Relaxed point defects in Cu2HgSiTe2Se2 (C2)

Each is one defect in a periodic cell, named by the atoms that it adds and removes. Nearby atoms may have rearranged, and its site needn't be the most stable one. Unless it was free, the lattice is the bulk crystal's, which may come from another functional.

One interstitial Fe atom (Cu12FeHg6Se12Si6Te12, charge -1, atomic moments summing to 2.9 μB), loosely relaxed in r2SCAN+rVV10:
49
Lattice="-3.6692 8.8982 -5.2832 3.6692 8.8982 5.2832 5.3229 0 -10.552" pbc="T T T"
Se 2.241 10.207 -13.715
Cu 2.735 5.985 -12.092
Cu 2.622 11.757 -11.963
Te 0.786 7.415 -11.291
Hg 5.233 14.798 -10.613
Te 3.288 4.774 -9.919
Te 3.192 10.38 -9.922
Cu 1.278 8.804 -9.215
Se 5.87 13.227 -8.492
Se 5.949 7.314 -8.38
Se -0.467 10.306 -8.423
Si 3.952 11.972 -8.112
Si 3.98 6.191 -7.955
Si 4.017 0.085 -7.877
Se 1.989 13.076 -7.9
Se 2.119 7.443 -7.405
Cu 6.543 8.992 -6.765
Cu 0.288 6.086 -6.689
Cu 0.235 11.842 -6.733
Te 4.642 4.676 -6.058
Te 4.747 10.658 -6.066
Te -1.602 7.659 -6.015
Hg 2.286 14.038 -5.365
Hg 2.542 2.95 -5.295
Hg 2.681 8.98 -5.208
Te 6.864 7.678 -4.612
Te 0.551 4.753 -4.474
Te 0.561 10.652 -4.509
Cu 5.046 6.059 -3.966
Cu 5.388 11.837 -3.933
Cu -1.135 8.899 -3.782
Se 3.231 7.365 -3.103
Fe 1.734 14.43 -2.89
Si 1.249 0.332 -2.589
Si 1.386 12.175 -2.579
Se 3.71 12.967 -2.619
Si 1.334 6.146 -2.541
Se 5.807 10.259 -2.187
Se -0.617 7.302 -2.098
Se -0.765 13.123 -2.039
Cu 3.947 8.912 -1.426
Te 2.117 10.561 -0.708
Te 2.252 4.735 -0.643
Hg 0.105 8.86 0.007
Hg 0.136 3.086 0.13
Te 4.232 7.734 0.857
Cu 2.459 11.88 1.434
Cu 2.609 5.931 1.629
Se 3.073 10.465 3.271

One interstitial Fe atom (Cu12FeHg6Se12Si6Te12, charge +1, atomic moments summing to 2.9 μB), loosely relaxed in r2SCAN+rVV10:
49
Lattice="-3.6692 8.8982 -5.2832 3.6692 8.8982 5.2832 5.3229 0 -10.552" pbc="T T T"
Se 2.231 10.217 -13.771
Cu 2.891 5.924 -12.041
Cu 2.66 11.741 -12.015
Te 1.149 7.634 -11.292
Hg 5.327 8.909 -10.528
Hg 5.174 14.815 -10.402
Te 3.233 4.698 -9.838
Te 3.195 10.575 -9.824
Cu 1.432 8.879 -9.089
Se 5.923 7.295 -8.439
Se -0.421 10.288 -8.427
Se 5.922 13.219 -8.406
Si 3.98 0.175 -7.915
Si 3.987 6.147 -7.903
Si 3.987 12.046 -7.92
Se 2.097 7.362 -7.375
Se 2.068 13.241 -7.431
Cu 0.222 5.927 -6.843
Cu 6.566 8.888 -6.786
Cu 0.226 11.848 -6.746
Te -1.613 7.542 -6.073
Te 4.733 4.662 -6.001
Te 4.778 10.553 -6.038
Hg 2.761 14.807 -5.371
Hg 2.603 3.023 -5.217
Hg 2.628 8.955 -5.226
Te 0.497 4.717 -4.559
Te 6.792 7.669 -4.551
Te 0.489 10.606 -4.538
Cu -1.203 8.817 -3.856
Cu 5.36 11.723 -3.874
Cu 5.089 5.916 -3.822
Se 3.231 7.312 -3.17
Se 3.462 13.148 -3.186
Fe 1.443 14.334 -2.925
Si 1.313 0.258 -2.617
Si 1.32 6.14 -2.632
Si 1.256 12.035 -2.581
Se -0.58 7.328 -2.106
Se 5.767 10.269 -2.054
Se -0.744 13.206 -2.014
Cu 3.878 8.874 -1.505
Te 2.164 4.683 -0.738
Te 2.133 10.577 -0.709
Hg 0.048 3.041 0.039
Te 4.211 7.66 0.754
Cu 2.513 5.879 1.511
Cu 2.478 11.854 1.46
Se 3.087 10.336 3.201

One interstitial Fe atom (Cu12FeHg6Se12Si6Te12, charge +3, atomic moments summing to 4.6 μB), loosely relaxed in r2SCAN+rVV10:
49
Lattice="-3.6692 8.8982 -5.2832 3.6692 8.8982 5.2832 5.3229 0 -10.552" pbc="T T T"
Se 2.239 10.285 -13.774
Cu 2.878 5.898 -12.016
Cu 2.797 11.807 -12.029
Te 1.192 7.681 -11.302
Hg 5.313 8.858 -10.538
Hg 5.212 14.867 -10.242
Te 3.184 4.656 -9.822
Te 3.229 10.573 -9.847
Cu 1.457 8.893 -9.084
Se -0.404 10.295 -8.485
Se 5.915 7.304 -8.422
Se 5.942 13.181 -8.38
Si 3.993 0.22 -7.92
Si 3.992 6.111 -7.92
Si 3.993 12.008 -7.919
Se 2.039 13.176 -7.461
Se 2.069 7.301 -7.413
Cu 0.188 5.895 -6.799
Cu 0.167 11.833 -6.767
Cu 6.528 8.893 -6.748
Te 4.798 4.658 -6.015
Te -1.586 7.614 -6.03
Te 4.758 10.577 -5.987
Hg 2.776 14.871 -5.616
Hg 2.65 3.05 -5.292
Hg 2.677 8.856 -5.3
Te 0.522 4.678 -4.557
Te 0.51 10.509 -4.629
Te 6.804 7.674 -4.535
Cu 5.108 5.901 -3.821
Cu -1.224 8.858 -3.754
Cu 5.184 11.809 -3.801
Se 3.25 7.287 -3.181
Se 3.185 13.206 -3.227
Si 1.331 0.31 -2.643
Si 1.33 6.127 -2.643
Si 1.332 11.824 -2.642
Fe 1.326 14.718 -2.633
Se -0.588 7.288 -2.101
Se 5.744 10.281 -2.063
Se -0.53 13.199 -2.064
Cu 3.883 8.853 -1.524
Te 2.144 4.676 -0.731
Te 2.156 10.512 -0.652
Hg 0.009 3.051 0
Te 4.248 7.608 0.751
Cu 2.465 5.893 1.512
Cu 2.497 11.84 1.485
Se 3.064 10.294 3.197
